Relaxed surfaces of B2NOF7 (P1)

Miller indices refer to the conventional cell with roughly a = 4.5 Å, b = 4.8 Å, c = 6.5 Å, alpha = 74.3°, beta = 73.6°, gamma = 89.1°. A slab's termination, or an adsorbate's site, needn't be the most stable one. Unless it was free, the lattice is the bulk crystal's, which may come from another functional.

A (101) slab (6 B, 21 F, 3 N and 3 O atoms), relaxed in r2SCAN+rVV10 with the first 11 atoms held:
33
Lattice="4.7626 0 0 1.6715 6.5236 0 0 0 24.1976" pbc="T T F"
F 1.402 0.001 10.666
F 4.072 0.886 10.955
B 0.564 0.744 11.463
F 1.181 2.151 11.478
F 2.292 4.039 12.129
N 4.574 4.881 12.196
B 1.816 2.88 12.71
F 0.566 0.308 12.761
O 4.563 5.721 12.855
F 2.748 2.065 13.224
F 5.505 3.148 13.532
F 1.332 1.988 6.658
F 3.915 2.608 6.806
B 5.141 2.658 7.402
F 5.551 4.103 7.437
N 2.771 0.785 7.841
F 1.996 5.965 8.061
F 5.12 2.224 8.706
B 1.59 4.803 8.66
O 2.697 1.157 8.842
F 2.572 3.939 8.982
F 5.39 4.991 9.605
F 3.101 4.563 14.686
F 5.871 5.623 15.091
B 2.357 5.329 15.543
F 1.456 0.151 15.58
N 4.759 2.728 15.994
F 2.563 2.013 16.301
O 4.752 3.656 16.528
B 1.965 0.882 16.842
F 2.366 4.839 16.819
F 2.786 0.065 17.507
F 0.81 1.247 17.508

A (1-10) slab (8 B, 28 F, 4 N and 4 O atoms), relaxed in r2SCAN+rVV10 with the first 18 atoms held:
44
Lattice="6.462 0 0 -2.5497 6.0668 0 0 0 25.6562" pbc="T T F"
F 3.677 4.193 10.75
F 1.659 3.07 10.754
F 5.138 2.36 10.868
B -1.306 3.7 10.899
N 1.834 0.425 11.275
O 2.858 0.674 11.449
B 2.477 3.769 11.61
F -0.883 4.263 12.084
F 1.921 4.919 12.079
F 2.979 2.975 12.606
F 0.563 1.502 13.05
F 2.924 0.259 13.984
F 4.941 1.382 13.979
B -0.042 0.888 14.129
F 3.852 5.616 14.098
N 0.548 3.681 14.505
O 1.572 3.93 14.679
B 3.741 0.957 14.84
F 0.661 1.286 6.763
F 0.566 5.807 7.42
F 3.897 5.277 7.513
F 5.008 1.056 7.605
B 0.034 0.535 7.727
N 0.638 3.226 8.073
O 1.662 3.485 8.238
B 3.792 0.488 8.342
F 3.11 1.589 8.781
F 0.416 0.93 8.987
F 1.729 5.797 9.377
F -0.703 4.312 9.82
F 0.373 1.454 15.314
F 3.198 2.113 15.332
F 4.233 0.17 15.85
F -0.712 4.712 16.102
F 3.708 4.619 17.132
B -1.261 4.292 17.296
F 1.679 3.571 17.419
N 2.481 1.102 17.527
F -1.174 2.962 17.516
B 2.569 4.308 18.168
O 3.226 1.321 18.261
F -0.834 5.092 18.336
F 2.122 5.52 18.564
F 3.145 3.577 19.16

A (110) slab (8 B, 28 F, 4 N and 4 O atoms), relaxed in r2SCAN+rVV10 with the first 20 atoms held:
44
Lattice="6.462 0 0 -0.021 6.4751 0 0 0 24.7287" pbc="T T F"
F 3.134 5.025 10.066
F 1.05 5.944 10.249
F 2.973 0.805 10.271
B 6.333 0.299 10.732
O 5.428 3.371 10.781
B 2.529 6.059 10.752
N 4.405 3.18 11.018
F 5.495 5.871 11.37
F 0.373 1.238 11.592
F 2.511 5.937 12.086
F 0.58 3.875 12.643
F 4.419 1.579 13.092
F 2.335 2.498 13.275
F 4.238 3.835 13.298
B 3.814 2.613 13.778
B 1.135 3.328 13.758
O 0.231 6.4 13.808
N 5.669 6.21 14.044
F 0.318 2.425 14.396
F 1.637 4.267 14.618
F 4.588 4.376 6.59
F 1.998 2.098 7.102
F 6.389 3.063 7.189
F 1.847 4.365 7.441
O 3.943 0.262 7.619
B 5.142 3.805 7.687
B 1.385 3.134 7.788
N 2.939 0.22 7.989
F 4.367 2.829 8.275
F 5.579 4.724 8.61
F 1.26 2.909 9.114
F 5.771 0.842 9.623
F 3.81 2.48 15.116
F 1.611 0.44 15.919
F 5.697 4.984 15.951
F 3.635 5.876 16.315
N 6.298 2.796 16.671
B 4.967 5.678 16.952
B 2.223 6.364 16.992
F 5.528 0.449 17.158
O 0.788 2.849 17.155
F 1.685 5.212 17.455
F 2.607 0.785 17.932
F 4.845 4.906 18.054

A (011) slab (6 B, 21 F, 3 N and 3 O atoms), relaxed in r2SCAN+rVV10 with the first 14 atoms held:
33
Lattice="4.4648 0 0 -1.7526 6.69 0 0 0 25.8458" pbc="T T F"
F 0.971 5.233 10.539
F 1.155 0.939 10.829
F -0.841 3.832 10.777
F 3.06 1.312 12.016
B 1.697 1.438 11.973
F 1.286 2.716 12.268
F 1.147 0.574 13.119
N -1.087 4.165 13.175
F 0.855 5.497 13.503
O -0.828 3.235 13.633
B 0.232 6.508 14.205
F 2.801 0.712 14.779
F -0.764 6.001 15.017
F 1.232 3.109 15.068
F -0.669 5.407 6.589
B -0.121 6.065 7.597
F 1.215 5.965 7.769
F 1.147 0.622 7.879
N 3.318 2.05 8.962
F -0.712 5.201 8.961
F 0.702 3.389 9.179
O 3.564 1.107 9.401
B 0.093 4.423 9.91
B 1.786 3.491 16.245
F 3.155 3.476 16.23
F 1.292 4.68 16.745
F 1.362 2.431 17.27
N -0.942 6.436 17.306
F 3.019 0.856 17.745
O -0.946 5.476 17.779
B 2.25 1.8 18.405
F 2.924 2.807 18.976
F 1.302 1.179 19.176
